Relaxed surfaces of Li3VSe4 (I-42m)

Miller indices refer to the conventional cell with roughly a = 5.8 Å, c = 11.5 Å. A slab's termination, or an adsorbate's site, needn't be the most stable one. Unless it was free, the lattice is the bulk crystal's, which may come from another functional.

A (001) slab (9 Li, 12 Se and 3 V atoms), relaxed in r2SCAN:
24
Lattice="5.8545 0 0 0 5.8545 0 0 0 31.3332" pbc="T T F"
Se 4.13 1.583 8.717
Se 1.725 4.272 8.717
Li 0 2.927 9.882
Li 0 0 9.979
V 2.927 2.927 10.03
Se 1.533 1.611 11.363
Se 4.321 4.243 11.363
Li 2.927 0 12.79
Li 0 2.927 12.952
Se 4.514 1.303 14.364
Se 1.34 4.552 14.364
V 0 0 15.667
Li 2.927 2.927 15.667
Se 1.34 1.303 16.969
Se 4.514 4.552 16.969
Li 0 2.927 18.381
Li 2.927 0 18.544
Se 4.321 1.611 19.971
Se 1.533 4.243 19.971
V 2.927 2.927 21.303
Li 0 0 21.354
Li 0 2.927 21.452
Se 1.725 1.583 22.616
Se 4.13 4.272 22.616

A (001) slab (9 Li, 12 Se and 3 V atoms), relaxed in r2SCAN with the first 8 atoms held:
24
Lattice="5.8545 0 0 0 5.8545 0 0 0 29.843" pbc="T T F"
Li 2.927 0 12.871
Li 0 2.927 12.871
Se 4.246 1.608 14.361
Se 1.608 4.246 14.361
Li 0 0 15.667
V 2.927 2.927 15.667
Se 1.608 1.608 16.972
Se 4.246 4.246 16.972
Li 2.927 0 7.664
Li 0 2.927 7.664
Se 4.471 1.383 8.63
Se 1.383 4.471 8.63
V 0 0 9.996
Li 2.927 2.927 10.082
Se 1.322 1.322 11.272
Se 4.533 4.533 11.272
Li 2.927 0 18.561
Li 0 2.927 18.561
Se 4.484 1.37 19.99
Se 1.37 4.484 19.99
V 0 0 21.26
Li 2.927 2.927 21.401
Se 1.263 1.263 22.577
Se 4.591 4.591 22.577

A (101) slab (18 Li, 24 Se and 6 V atoms), relaxed in r2SCAN:
48
Lattice="5.8545 0 0 0 12.622 0 0 0 30.1199" pbc="T T F"
Se 4.185 10.678 8.023
Se 0.929 4.167 8.08
Li 5.683 8.655 8.64
Se 4.389 6.637 9.216
Se 1.822 0.467 9.305
Li 2.773 4.767 9.581
Li 0.059 11.386 9.656
V 2.987 11.261 9.829
V 5.712 4.866 9.863
Se 1.557 9.495 10.37
Se 4.386 3.142 10.564
Li 2.926 7.463 11.139
Li 0.115 1.29 11.175
Se 1.336 5.493 11.56
Se 4.391 11.81 11.602
Li 0.078 9.887 12.506
Li 2.927 3.689 12.611
Se 4.315 7.995 13.222
Se 1.403 1.714 13.341
Li 0.055 6.036 13.683
Li 3.073 12.422 13.733
Se 1.719 10.35 14.462
Se 4.607 4.012 14.587
V 3.005 8.546 15.003
V 0.078 2.241 15.117
Se 1.68 6.775 15.533
Se 4.646 0.437 15.658
Li 2.982 4.751 16.437
Li 0.146 10.987 16.386
Se 4.33 9.072 16.779
Se 1.388 2.791 16.898
Li 0 7.098 17.509
Li 3.005 0.899 17.614
Se 1.463 11.599 18.518
Se 4.263 5.293 18.56
Li 3.043 9.496 18.945
Li 5.853 3.323 18.981
Se 1.459 7.645 19.556
Se 4.484 1.291 19.75
V 2.785 5.921 20.257
V 0.06 12.147 20.291
Li 5.701 6.019 20.539
Li 2.986 12.023 20.464
Se 4.749 10.319 20.815
Se 1.462 4.15 20.904
Li 2.756 2.131 21.479
Se 3.856 6.619 22.04
Se 1.258 0.108 22.097

A (103) slab (12 Li, 16 Se and 4 V atoms), relaxed in r2SCAN with the first 12 atoms held:
32
Lattice="5.8545 0 0 -2.9272 10.4105 0 0 0 28.1604" pbc="T T F"
Se 1.608 1.722 11.841
V 2.927 3.536 12.234
Se 1.608 5.35 12.626
Li 2.927 7.507 13.02
Se 1.319 9.42 13.568
Li 0 1.067 13.806
Se 4.246 3.124 14.043
Li 0 5.038 14.592
Se -1.319 7.194 14.985
V 0 9.008 15.378
Se 1.608 0.412 15.771
Li 2.927 2.568 16.164
Se -1.901 8.806 7.289
Se 1.584 6.581 8.761
Li -0.06 8.479 8.879
V 2.852 8.395 9.141
Se 1.551 10.265 9.572
Li -0.142 1.96 9.994
Se 4.161 3.954 10.427
Li -0.016 5.967 10.666
Se -1.544 8.011 10.966
Li -0.08 9.986 11.424
Se 1.164 4.454 16.888
Li 2.83 6.524 16.903
Li -0.137 6.621 17.207
Se 1.299 8.607 17.229
Li 5.689 0.232 17.554
Se 4.266 2.183 18.296
V -0.289 4.03 18.704
Li 2.637 3.984 18.922
Se -1.594 5.88 19.063
Se 0.816 3.638 20.552
